Relaxed structures from a DFT study of the reaction SiCl4(g) → SiCl3* + Cl* (dissociative adsorption) at the two atoms of one dimer (bare Ge and bare Ge) on otherwise H-covered Si(001)-2×1

They can include metastable forms and reference structures, such as a clean host or a free molecule. Learned potentials proposed many of the starting structures, and made any amorphous part.

A slab (Cl4Ge2H46Si111), relaxed in r2SCAN+rVV10 with the first 64 atoms held:
163
Lattice="15.3748 0 0 0 15.3748 0 0 0 27.5" pbc="T T F"
H 1.922 0.789 6
H 5.766 0.789 6
H 9.609 0.789 6
H 13.453 0.789 6
H 1.922 3.055 6
H 5.766 3.055 6
H 9.609 3.055 6
H 13.453 3.055 6
H 1.922 4.633 6
H 5.766 4.633 6
H 9.609 4.633 6
H 13.453 4.633 6
H 1.922 6.899 6
H 5.766 6.899 6
H 9.609 6.899 6
H 13.453 6.899 6
H 1.922 8.476 6
H 5.766 8.476 6
H 9.609 8.476 6
H 13.453 8.476 6
H 1.922 10.742 6
H 5.766 10.742 6
H 9.609 10.742 6
H 13.453 10.742 6
H 1.922 12.32 6
H 5.766 12.32 6
H 9.609 12.32 6
H 13.453 12.32 6
H 1.922 14.586 6
H 5.766 14.586 6
H 9.609 14.586 6
H 13.453 14.586 6
Si 1.922 1.922 6.968
Si 5.766 1.922 6.968
Si 9.609 1.922 6.968
Si 13.453 1.922 6.968
Si 1.922 5.766 6.968
Si 5.766 5.766 6.968
Si 9.609 5.766 6.968
Si 13.453 5.766 6.968
Si 1.922 9.609 6.968
Si 5.766 9.609 6.968
Si 9.609 9.609 6.968
Si 13.453 9.609 6.968
Si 1.922 13.453 6.968
Si 5.766 13.453 6.968
Si 9.609 13.453 6.968
Si 13.453 13.453 6.968
Si 0 1.922 8.327
Si 3.844 1.922 8.327
Si 7.687 1.922 8.327
Si 11.531 1.922 8.327
Si 0 5.766 8.327
Si 3.844 5.766 8.327
Si 7.687 5.766 8.327
Si 11.531 5.766 8.327
Si 0 9.609 8.327
Si 3.844 9.609 8.327
Si 7.687 9.609 8.327
Si 11.531 9.609 8.327
Si 0 13.453 8.327
Si 3.844 13.453 8.327
Si 7.687 13.453 8.327
Si 11.531 13.453 8.327
Si 3.878 0.001 9.684
Si 7.656 0 9.683
Si 11.567 0.001 9.68
Si 15.343 0.001 9.681
Si 3.873 3.843 9.681
Si 7.654 3.843 9.682
Si 11.568 3.843 9.681
Si 15.34 3.844 9.684
Si 3.875 7.689 9.685
Si 7.659 7.689 9.687
Si 11.566 7.689 9.687
Si 15.34 7.688 9.686
Si 3.872 11.531 9.684
Si 7.652 11.53 9.685
Si 11.56 11.528 9.688
Si 15.338 11.53 9.686
Si 9.612 3.836 10.95
Si 1.922 0.002 10.955
Si 9.613 0 10.951
Si 1.921 3.844 10.957
Si 1.922 7.69 10.961
Si 9.612 7.689 10.966
Si 1.919 11.529 10.96
Si 9.602 11.526 10.965
Si 5.767 0.002 11.125
Si 13.456 0.001 11.12
Si 5.763 3.839 11.119
Si 13.453 3.848 11.128
Si 5.768 7.692 11.124
Si 13.454 7.687 11.133
Si 5.761 11.534 11.125
Si 13.449 11.525 11.131
Si 1.923 1.923 12.273
Si 9.616 1.919 12.27
Si 1.921 5.766 12.274
Si 9.657 5.758 12.268
Si 1.921 9.61 12.282
Si 9.636 9.604 12.302
Si 1.919 13.456 12.269
Si 9.617 13.456 12.266
Si 5.768 1.923 12.529
Si 13.456 1.921 12.522
Si 5.754 5.765 12.513
Si 13.441 5.765 12.535
Si 5.75 9.613 12.53
Si 13.434 9.606 12.54
Si 5.766 13.455 12.527
Si 13.453 13.456 12.519
Si 7.795 5.708 13.722
Si 0.11 1.923 13.766
Si 3.735 1.923 13.768
Si 7.803 1.921 13.764
Si 11.428 1.922 13.762
Si 0.105 5.766 13.763
Si 3.732 5.765 13.769
Si 11.429 5.823 13.806
Si 11.424 9.545 13.822
Si 0.099 9.607 13.765
Si 3.729 9.611 13.788
Si 7.769 9.67 13.784
Si 0.105 13.457 13.761
Si 3.731 13.458 13.762
Si 7.804 13.467 13.754
Si 11.428 13.453 13.762
Ge 8.735 7.681 14.675
Si 0.716 0.001 14.984
Si 3.124 0.002 14.986
Si 8.414 0.003 14.984
Si 10.823 0 14.981
Si 0.716 3.846 14.985
Si 3.125 3.843 14.988
Si 8.444 3.833 14.981
Si 10.851 3.858 14.971
Si 0.711 7.686 14.986
Si 3.118 7.681 14.995
Si 0.701 11.533 14.98
Si 3.107 11.545 14.985
Si 10.851 11.52 14.976
Si 8.446 11.572 14.99
Ge 11.114 7.675 15.403
H 0.181 -0.001 16.378
H 11.356 0 16.376
H 0.183 3.844 16.38
H 3.664 3.846 16.381
H 11.362 3.833 16.374
H 7.884 3.866 16.366
H 0.178 7.682 16.381
H 3.643 7.662 16.392
H 0.172 11.539 16.376
H 3.618 11.578 16.386
H 7.904 11.601 16.377
H 11.357 11.551 16.382
H 3.661 15.372 16.379
H 7.874 15.372 16.376
Cl 7.011 6.865 17.25
Cl 5.676 9.863 17.492
Si 6.98 8.582 18.348
Cl 8.833 9.378 18.371
Cl 6.385 8.142 20.225

A slab (Cl4Ge2H46Si111), relaxed in r2SCAN+rVV10 with the first 64 atoms held:
163
Lattice="15.3748 0 0 0 15.3748 0 0 0 27.5" pbc="T T F"
H 1.922 0.789 6
H 5.766 0.789 6
H 9.609 0.789 6
H 13.453 0.789 6
H 1.922 3.055 6
H 5.766 3.055 6
H 9.609 3.055 6
H 13.453 3.055 6
H 1.922 4.633 6
H 5.766 4.633 6
H 9.609 4.633 6
H 13.453 4.633 6
H 1.922 6.899 6
H 5.766 6.899 6
H 9.609 6.899 6
H 13.453 6.899 6
H 1.922 8.476 6
H 5.766 8.476 6
H 9.609 8.476 6
H 13.453 8.476 6
H 1.922 10.742 6
H 5.766 10.742 6
H 9.609 10.742 6
H 13.453 10.742 6
H 1.922 12.32 6
H 5.766 12.32 6
H 9.609 12.32 6
H 13.453 12.32 6
H 1.922 14.586 6
H 5.766 14.586 6
H 9.609 14.586 6
H 13.453 14.586 6
Si 1.922 1.922 6.968
Si 5.766 1.922 6.968
Si 9.609 1.922 6.968
Si 13.453 1.922 6.968
Si 1.922 5.766 6.968
Si 5.766 5.766 6.968
Si 9.609 5.766 6.968
Si 13.453 5.766 6.968
Si 1.922 9.609 6.968
Si 5.766 9.609 6.968
Si 9.609 9.609 6.968
Si 13.453 9.609 6.968
Si 1.922 13.453 6.968
Si 5.766 13.453 6.968
Si 9.609 13.453 6.968
Si 13.453 13.453 6.968
Si 0 1.922 8.327
Si 3.844 1.922 8.327
Si 7.687 1.922 8.327
Si 11.531 1.922 8.327
Si 0 5.766 8.327
Si 3.844 5.766 8.327
Si 7.687 5.766 8.327
Si 11.531 5.766 8.327
Si 0 9.609 8.327
Si 3.844 9.609 8.327
Si 7.687 9.609 8.327
Si 11.531 9.609 8.327
Si 0 13.453 8.327
Si 3.844 13.453 8.327
Si 7.687 13.453 8.327
Si 11.531 13.453 8.327
Si 3.877 -0.001 9.684
Si 7.656 0 9.683
Si 11.568 -0.001 9.68
Si 15.344 -0.001 9.681
Si 3.872 3.843 9.684
Si 7.652 3.845 9.685
Si 11.561 3.846 9.687
Si 15.338 3.845 9.686
Si 3.875 7.686 9.685
Si 7.659 7.686 9.686
Si 11.567 7.686 9.687
Si 15.34 7.687 9.686
Si 3.873 11.532 9.682
Si 7.654 11.531 9.682
Si 11.568 11.532 9.682
Si 15.34 11.531 9.684
Si 9.613 0 10.951
Si 1.919 3.845 10.96
Si 9.602 3.847 10.964
Si 1.922 7.685 10.961
Si 9.612 7.686 10.965
Si 1.92 11.53 10.958
Si 9.611 11.538 10.951
Si 1.922 15.373 10.956
Si 13.457 -0.001 11.12
Si 5.761 3.84 11.124
Si 13.45 3.85 11.131
Si 5.768 7.683 11.124
Si 13.455 7.688 11.133
Si 5.763 11.536 11.12
Si 13.453 11.527 11.129
Si 5.767 15.373 11.125
Si 1.92 1.919 12.27
Si 9.617 1.918 12.267
Si 1.921 5.765 12.281
Si 9.64 5.771 12.298
Si 1.921 9.609 12.274
Si 9.656 9.615 12.271
Si 1.923 13.452 12.274
Si 9.616 13.456 12.27
Si 5.766 1.92 12.527
Si 13.454 1.919 12.519
Si 5.751 5.762 12.528
Si 13.435 5.769 12.54
Si 5.754 9.61 12.514
Si 13.441 9.609 12.536
Si 5.768 13.452 12.529
Si 13.456 13.454 12.522
Si 7.793 9.667 13.728
Si 0.106 1.918 13.762
Si 3.732 1.917 13.763
Si 7.804 1.908 13.756
Si 11.429 1.921 13.761
Si 7.773 5.702 13.778
Si 0.1 5.768 13.765
Si 3.73 5.764 13.785
Si 11.426 5.828 13.821
Si 0.105 9.609 13.764
Si 3.733 9.61 13.769
Si 11.43 9.552 13.808
Si 0.11 13.451 13.766
Si 3.736 13.452 13.768
Si 7.804 13.455 13.763
Si 11.429 13.453 13.762
Ge 8.738 7.692 14.675
Si 0.717 -0.001 14.985
Si 3.125 -0.001 14.986
Si 10.823 0 14.981
Si 0.704 3.842 14.98
Si 3.109 3.831 14.984
Si 8.448 3.803 14.989
Si 10.852 3.854 14.975
Si 0.711 7.689 14.986
Si 3.119 7.693 14.993
Si 0.717 11.529 14.986
Si 3.125 11.532 14.988
Si 8.444 11.545 14.981
Si 10.851 11.518 14.972
Si 8.415 15.371 14.985
Ge 11.118 7.697 15.403
H 0.182 0 16.379
H 3.662 0.003 16.379
H 7.875 0.001 16.377
H 11.356 0.001 16.376
H 0.175 3.836 16.377
H 3.622 3.803 16.385
H 7.904 3.781 16.375
H 11.359 3.823 16.38
H 0.179 7.69 16.381
H 3.645 7.712 16.39
H 0.183 11.53 16.38
H 3.663 11.53 16.381
H 7.885 11.518 16.366
H 11.361 11.544 16.376
Cl 7.04 8.513 17.287
Cl 5.678 5.523 17.506
Cl 8.833 5.987 18.409
Si 6.984 6.792 18.377
Cl 6.377 7.228 20.251

A slab (Cl4Ge2H46Si111), relaxed in r2SCAN+rVV10 with the first 64 atoms held:
163
Lattice="15.3748 0 0 0 15.3748 0 0 0 27.5" pbc="T T F"
H 1.922 0.789 6
H 5.766 0.789 6
H 9.609 0.789 6
H 13.453 0.789 6
H 1.922 3.055 6
H 5.766 3.055 6
H 9.609 3.055 6
H 13.453 3.055 6
H 1.922 4.633 6
H 5.766 4.633 6
H 9.609 4.633 6
H 13.453 4.633 6
H 1.922 6.899 6
H 5.766 6.899 6
H 9.609 6.899 6
H 13.453 6.899 6
H 1.922 8.476 6
H 5.766 8.476 6
H 9.609 8.476 6
H 13.453 8.476 6
H 1.922 10.742 6
H 5.766 10.742 6
H 9.609 10.742 6
H 13.453 10.742 6
H 1.922 12.32 6
H 5.766 12.32 6
H 9.609 12.32 6
H 13.453 12.32 6
H 1.922 14.586 6
H 5.766 14.586 6
H 9.609 14.586 6
H 13.453 14.586 6
Si 1.922 1.922 6.968
Si 5.766 1.922 6.968
Si 9.609 1.922 6.968
Si 13.453 1.922 6.968
Si 1.922 5.766 6.968
Si 5.766 5.766 6.968
Si 9.609 5.766 6.968
Si 13.453 5.766 6.968
Si 1.922 9.609 6.968
Si 5.766 9.609 6.968
Si 9.609 9.609 6.968
Si 13.453 9.609 6.968
Si 1.922 13.453 6.968
Si 5.766 13.453 6.968
Si 9.609 13.453 6.968
Si 13.453 13.453 6.968
Si 0 1.922 8.327
Si 3.844 1.922 8.327
Si 7.687 1.922 8.327
Si 11.531 1.922 8.327
Si 0 5.766 8.327
Si 3.844 5.766 8.327
Si 7.687 5.766 8.327
Si 11.531 5.766 8.327
Si 0 9.609 8.327
Si 3.844 9.609 8.327
Si 7.687 9.609 8.327
Si 11.531 9.609 8.327
Si 0 13.453 8.327
Si 3.844 13.453 8.327
Si 7.687 13.453 8.327
Si 11.531 13.453 8.327
Si 3.878 0 9.685
Si 7.656 0 9.684
Si 11.566 0 9.683
Si 15.343 0 9.683
Si 3.873 3.843 9.682
Si 7.654 3.844 9.683
Si 11.565 3.844 9.685
Si 15.339 3.844 9.685
Si 3.875 7.687 9.684
Si 7.661 7.687 9.685
Si 11.569 7.687 9.686
Si 15.339 7.687 9.685
Si 3.873 11.532 9.682
Si 7.654 11.531 9.683
Si 11.565 11.531 9.684
Si 15.339 11.531 9.685
Si 1.923 0 10.958
Si 9.612 0 10.957
Si 1.92 3.844 10.958
Si 9.607 3.84 10.956
Si 1.921 7.687 10.959
Si 9.614 7.687 10.961
Si 1.92 11.531 10.958
Si 9.608 11.534 10.956
Si 5.768 0 11.127
Si 13.456 0 11.124
Si 5.763 3.838 11.121
Si 13.452 3.848 11.131
Si 5.769 7.687 11.119
Si 13.455 7.687 11.134
Si 5.762 11.537 11.12
Si 13.452 11.527 11.131
Si 1.922 1.922 12.274
Si 9.614 1.921 12.274
Si 1.919 5.765 12.275
Si 9.648 5.764 12.279
Si 1.92 9.609 12.275
Si 9.649 9.611 12.278
Si 1.923 13.453 12.275
Si 9.615 13.454 12.274
Si 5.767 1.922 12.531
Si 13.454 1.922 12.525
Si 5.753 5.764 12.515
Si 13.438 5.766 12.539
Si 5.754 9.611 12.515
Si 13.439 9.609 12.538
Si 5.768 13.453 12.53
Si 13.455 13.453 12.525
Si 7.785 5.708 13.744
Si 7.786 9.669 13.741
Si 0.109 1.922 13.767
Si 3.735 1.922 13.768
Si 7.802 1.918 13.768
Si 11.427 1.924 13.767
Si 0.104 5.766 13.765
Si 3.732 5.764 13.77
Si 11.425 5.825 13.811
Si 0.105 9.608 13.765
Si 3.732 9.611 13.77
Si 11.426 9.551 13.81
Si 0.11 13.452 13.768
Si 3.735 13.453 13.768
Si 7.802 13.457 13.767
Si 11.427 13.451 13.767
Ge 8.729 7.689 14.676
Si 0.718 0 14.987
Si 3.126 0 14.988
Si 8.413 0 14.989
Si 10.822 0 14.984
Si 0.716 3.846 14.986
Si 3.124 3.842 14.989
Si 8.438 3.827 14.992
Si 10.846 3.859 14.977
Si 0.715 7.687 14.985
Si 3.123 7.687 14.986
Si 0.716 11.529 14.987
Si 3.125 11.532 14.989
Si 8.438 11.548 14.991
Si 10.846 11.516 14.976
Ge 11.123 7.688 15.397
H 0.184 0 16.381
H 3.662 0.001 16.382
H 7.876 -0.001 16.382
H 11.354 0.001 16.38
H 0.183 3.844 16.381
H 3.66 3.844 16.383
H 11.359 3.834 16.381
H 7.877 3.852 16.376
H 0.186 7.687 16.381
H 3.657 7.687 16.381
H 0.184 11.53 16.381
H 3.664 11.529 16.382
H 7.878 11.521 16.375
H 11.356 11.541 16.381
Cl 6.896 7.704 17.171
Cl 9.395 6.021 18.518
Cl 9.413 9.344 18.536
Si 8.275 7.687 18.683
Cl 7.285 7.682 20.442
